Relaxed crystal structures

Rb2VO3 (Cmce), relaxed in r2SCANh:
{"group": "Cmce", "cell": {"a": 5.879, "b": 12.031, "c": 13.125}, "sites": [["Rb", "8f", 0, 0.9369, 0.3637], ["Rb", "8f", 0, 0.6306, 0.4169], ["V", "8f", 0, 0.2596, 0.3344], ["O", "8f", 0, 0.1652, 0.4326], ["O", "8f", 0, 0.3987, 0.3637], ["O", "8e", 0.25, 0.2334, 0.25]]}
